Relaxed structures: F-43m GaAs(100) on Fd-3m ZnAl2O4(100)

2 cells of GaAs(100) on 1 of ZnAl2O4(100), with [001] along [011]; the film is strained by +0.9% and +0.9% in the plane and −0.8% along its normal. The learned potential PET-MAD placed the film on the substrate, for up to three pairs of terminations. DFT then relaxed up to 6 Å on each side of the interface, with the rest of the substrate held and the rest of the film rigid, and the same atoms of each slab alone.

The interface (18 Al, 16 As, 16 Ga, 36 O and 9 Zn atoms), relaxed in r2SCAN+rVV10:
95
Lattice="5.7 0 0 0 5.7 0 0 0 53.76" pbc="T T F"
O 1.222 3.282 6.939
O 4.199 5.044 7.431
Al 5.586 4.091 7.52
Zn 2.373 2.898 8.327
O 5.65 1.139 9.234
Al 4.188 5.674 9.153
O 0.074 4.367 9.295
O 2.756 1.27 9.36
O 2.735 4.435 9.521
Al 1.321 0.015 9.58
Zn 5.686 2.701 10.362
O 4.08 0.008 11.223
O 1.575 0.033 11.368
Al 2.866 1.433 11.386
Al 2.852 4.278 11.386
O 1.579 2.838 11.494
O 4.114 2.848 11.486
Zn 5.621 0 12.4
O 2.85 1.587 13.284
O 2.85 4.113 13.284
Al 1.425 2.85 13.399
Al 4.275 2.85 13.399
O 0 1.587 13.514
O 0 4.113 13.514
Zn 2.85 0 14.407
O 1.263 2.85 15.3
O 4.437 2.85 15.3
Al 0 1.425 15.414
Al 0 4.275 15.414
O 1.263 0 15.529
O 4.437 0 15.529
Zn 2.85 2.85 16.422
O 0 1.263 17.315
O 0 4.437 17.315
Al 1.425 0 17.43
Al 4.275 0 17.43
O 2.85 1.263 17.544
O 2.85 4.437 17.544
Zn 0 2.85 18.437
O 1.587 0 19.33
O 4.113 0 19.33
Al 2.85 1.425 19.445
Al 2.85 4.275 19.445
O 1.587 2.85 19.559
O 4.113 2.85 19.559
Zn 5.699 5.643 20.451
O 2.852 1.582 21.343
O 2.85 4.116 21.358
O 0.012 1.593 21.487
Al 1.443 2.851 21.471
Al 4.264 2.853 21.457
O 0.013 4.073 21.602
Zn 2.901 0.006 22.5
Al 5.676 1.351 23.284
O 1.267 2.765 23.415
O 4.411 2.77 23.41
O 4.538 5.682 23.443
Al 5.643 4.225 23.539
O 1.271 0.019 23.592
Zn 2.846 2.542 24.677
O 0.115 4.401 25.362
Al 1.511 5.526 25.389
O 2.977 0.774 25.491
Ga 4.411 5.44 26.232
As 0.283 1.344 27.041
As 2.872 3.767 26.956
Ga 1.456 5.336 28.411
Ga 4.345 2.477 28.456
As 2.949 1.001 29.818
As 0.075 3.901 29.838
Ga 1.524 2.457 31.209
Ga 4.373 5.32 31.243
As 0.096 1.041 32.624
As 2.946 3.891 32.624
Ga 4.371 2.466 34.025
Ga 1.521 5.316 34.025
As 2.946 1.041 35.426
As 0.096 3.891 35.426
Ga 1.521 2.466 36.827
Ga 4.371 5.316 36.827
As 0.096 1.041 38.228
As 2.946 3.891 38.228
Ga 4.371 2.466 39.628
Ga 1.521 5.316 39.628
As 2.946 1.041 41.029
As 0.096 3.891 41.029
Ga 1.521 2.466 42.43
Ga 4.371 5.316 42.43
As 0.095 1.043 43.823
As 2.945 3.891 43.821
Ga 4.37 2.468 45.26
Ga 1.518 5.314 45.256
As 3.135 0.848 46.75
Ga 1.512 2.464 46.839
As 5.599 4.089 46.753

The strained slab of F-43m GaAs(100) alone (16 As and 16 Ga atoms), relaxed in r2SCAN+rVV10:
32
Lattice="5.7 0 0 0 5.7 0 0 0 33.6" pbc="T T F"
Ga 4.373 5.325 6.741
As 0.29 1.242 6.872
As 2.755 3.708 6.872
Ga 4.372 2.475 8.38
Ga 1.522 5.324 8.38
As 2.947 1.049 9.804
As 0.098 3.899 9.804
Ga 1.523 2.474 11.202
Ga 4.372 5.324 11.202
As 0.098 1.048 12.602
As 2.948 3.898 12.602
Ga 4.373 2.473 14.003
Ga 1.523 5.323 14.003
As 2.948 1.048 15.404
As 0.098 3.898 15.404
Ga 1.523 2.473 16.805
Ga 4.373 5.323 16.805
As 0.098 1.048 18.205
As 2.948 3.898 18.205
Ga 4.373 2.473 19.606
Ga 1.523 5.323 19.606
As 2.948 1.048 21.007
As 0.098 3.898 21.007
Ga 1.523 2.473 22.408
Ga 4.373 5.323 22.408
As 0.097 1.05 23.8
As 2.947 3.898 23.798
Ga 4.372 2.475 25.238
Ga 1.52 5.321 25.234
As 3.138 0.855 26.728
As 5.601 4.096 26.731
Ga 1.514 2.471 26.817

The interface (18 Al, 16 As, 16 Ga, 36 O and 9 Zn atoms), relaxed in r2SCAN+rVV10:
95
Lattice="5.7 0 0 0 5.7 0 0 0 56" pbc="T T F"
O 1.256 3.025 7.169
O 4.094 4.468 7.678
Al 5.627 3.745 7.844
Zn 2.728 3.066 8.31
O 5.605 1.133 9.347
Al 4.187 5.598 9.406
O 2.794 1.261 9.49
O 0.087 4.39 9.503
Al 1.339 0.063 9.717
O 2.712 4.457 9.734
Zn 5.699 2.673 10.554
O 4.083 0.008 11.41
O 1.557 0.072 11.521
Al 2.865 1.448 11.535
Al 2.824 4.29 11.572
O 1.567 2.847 11.68
O 4.112 2.855 11.662
Zn 5.629 0.003 12.581
O 2.85 1.587 13.462
O 2.85 4.113 13.462
Al 1.425 2.85 13.577
Al 4.275 2.85 13.577
O 0 1.587 13.691
O 0 4.113 13.691
Zn 2.85 0 14.584
O 1.263 2.85 15.477
O 4.437 2.85 15.477
Al 0 1.425 15.592
Al 0 4.275 15.592
O 1.263 0 15.706
O 4.437 0 15.706
Zn 2.85 2.85 16.599
O 0 1.263 17.493
O 0 4.437 17.493
Al 1.425 0 17.607
Al 4.275 0 17.607
O 2.85 1.263 17.722
O 2.85 4.437 17.722
Zn 0 2.85 18.615
O 1.587 0 19.508
O 4.113 0 19.508
Al 2.85 1.425 19.622
Al 2.85 4.275 19.622
O 1.587 2.85 19.737
O 4.113 2.85 19.737
Zn 0.001 5.65 20.617
O 2.852 1.569 21.523
O 2.852 4.121 21.541
Al 4.264 2.842 21.631
Al 1.444 2.854 21.646
O 0.021 1.584 21.676
O 0.005 4.089 21.78
Zn 2.93 0.002 22.7
Al 5.697 1.364 23.486
O 4.401 2.76 23.549
O 1.271 2.79 23.556
O 4.561 0.001 23.699
Al 5.636 4.22 23.705
O 1.293 0.027 23.878
Zn 2.877 2.804 24.851
Al 1.78 5.584 25.619
O 3.085 4.5 25.802
O 2.258 1.455 26.189
As 0.154 3.91 26.26
Ga 4.053 4.724 27.453
Ga 1.26 2.29 27.585
As 5.378 0.8 28.788
As 2.657 3.598 29.064
Ga 1.154 5.13 30.265
Ga 4.134 2.198 30.381
As 2.628 0.791 31.711
As 5.518 3.674 31.736
Ga 1.219 2.227 33.122
Ga 4.069 5.077 33.122
As 5.494 0.802 34.523
As 2.644 3.652 34.523
Ga 4.069 2.227 35.924
Ga 1.219 5.077 35.924
As 2.644 0.802 37.324
As 5.494 3.652 37.324
Ga 1.219 2.227 38.725
Ga 4.069 5.077 38.725
As 5.494 0.802 40.126
As 2.644 3.652 40.126
Ga 4.069 2.227 41.527
Ga 1.219 5.077 41.527
As 2.644 0.802 42.927
As 5.494 3.652 42.927
Ga 1.201 2.241 44.334
Ga 4.082 5.059 44.328
As 5.489 0.798 45.752
As 2.643 3.654 45.752
Ga 3.704 1.863 47.056
Ga 1.578 5.435 47.061
As 2.603 0.843 48.84

The strained slab of F-43m GaAs(100) alone (16 As and 16 Ga atoms), relaxed in r2SCAN+rVV10:
32
Lattice="5.7 0 0 0 5.7 0 0 0 38.4" pbc="T T F"
As 5.533 3.679 7.677
Ga 0.852 2.596 9.457
Ga 4.45 4.698 9.458
As 5.499 0.801 10.775
As 2.654 3.644 10.774
Ga 4.066 2.212 12.2
Ga 1.244 5.09 12.193
As 2.654 0.8 13.609
As 5.506 3.652 13.591
Ga 1.23 2.226 14.997
Ga 4.08 5.076 14.997
As 5.505 0.801 16.398
As 2.655 3.651 16.398
Ga 4.08 2.226 17.799
Ga 1.23 5.076 17.799
As 2.655 0.801 19.2
As 5.505 3.651 19.2
Ga 1.23 2.226 20.6
Ga 4.08 5.076 20.6
As 5.505 0.801 22.001
As 2.655 3.651 22.001
Ga 4.08 2.226 23.402
Ga 1.23 5.076 23.402
As 2.655 0.801 24.803
As 5.505 3.651 24.803
Ga 1.212 2.24 26.209
Ga 4.093 5.058 26.203
As 5.501 0.797 27.627
As 2.654 3.653 27.627
Ga 3.716 1.862 28.931
Ga 1.589 5.434 28.936
As 2.614 0.842 30.715

The interface (18 Al, 16 As, 16 Ga, 36 O and 9 Zn atoms), relaxed in r2SCAN+rVV10:
95
Lattice="5.7 0 0 0 5.7 0 0 0 56" pbc="T T F"
O 1.222 3.282 7.087
O 4.199 5.044 7.579
Al 5.586 4.091 7.668
Zn 2.373 2.898 8.475
Al 4.188 5.674 9.301
O 5.65 1.139 9.382
O 0.074 4.367 9.443
O 2.756 1.27 9.508
Al 1.321 0.015 9.728
O 2.735 4.435 9.669
Zn 5.686 2.701 10.51
O 4.08 0.008 11.371
O 1.575 0.033 11.516
Al 2.866 1.433 11.534
Al 2.852 4.278 11.534
O 1.579 2.838 11.642
O 4.114 2.848 11.633
Zn 5.621 0 12.548
O 2.85 1.587 13.432
O 2.85 4.113 13.432
Al 1.425 2.85 13.547
Al 4.275 2.85 13.547
O 0 1.587 13.661
O 0 4.113 13.661
Zn 2.85 0 14.555
O 1.263 2.85 15.448
O 4.437 2.85 15.448
Al 0 1.425 15.562
Al 0 4.275 15.562
O 1.263 0 15.677
O 4.437 0 15.677
Zn 2.85 2.85 16.57
O 0 1.263 17.463
O 0 4.437 17.463
Al 1.425 0 17.578
Al 4.275 0 17.578
O 2.85 1.263 17.692
O 2.85 4.437 17.692
Zn 0 2.85 18.585
O 1.587 0 19.478
O 4.113 0 19.478
Al 2.85 1.425 19.593
Al 2.85 4.275 19.593
O 1.587 2.85 19.707
O 4.113 2.85 19.707
Zn 0.001 5.636 20.596
O 2.848 1.583 21.496
O 2.849 4.111 21.506
O 0.009 1.574 21.644
Al 4.271 2.846 21.609
Al 1.421 2.863 21.616
O 5.687 4.09 21.767
Zn 2.942 5.694 22.62
Al 5.699 1.337 23.457
O 4.423 2.749 23.544
O 1.231 2.776 23.526
O 4.517 0.008 23.711
Al 5.609 4.229 23.779
O 1.32 5.691 23.751
Zn 2.783 2.599 24.693
Al 1.646 5.449 25.524
O 0.235 4.428 25.638
O 1.592 1.359 26.083
As 3.099 3.93 26.581
Ga 5.154 4.516 27.377
Ga 2.192 2.049 27.725
As 3.784 0.597 28.877
As 0.711 3.391 29.094
Ga 2.222 4.957 30.301
Ga 4.924 2.045 30.469
As 0.754 0.63 31.764
As 3.541 3.519 31.806
Ga 2.156 2.064 33.185
Ga 5.006 4.914 33.185
As 3.581 0.639 34.586
As 0.731 3.489 34.586
Ga 5.006 2.064 35.987
Ga 2.156 4.914 35.987
As 0.731 0.639 37.388
As 3.581 3.489 37.388
Ga 2.156 2.064 38.788
Ga 5.006 4.914 38.788
As 3.581 0.639 40.189
As 0.731 3.489 40.189
Ga 5.006 2.064 41.59
Ga 2.156 4.914 41.59
As 0.731 0.639 42.991
As 3.581 3.489 42.991
Ga 2.169 2.081 44.391
Ga 4.988 4.899 44.397
As 3.576 0.642 45.816
As 0.73 3.487 45.815
Ga 5.365 1.706 47.124
Ga 1.791 5.278 47.119
As 0.69 0.598 48.904
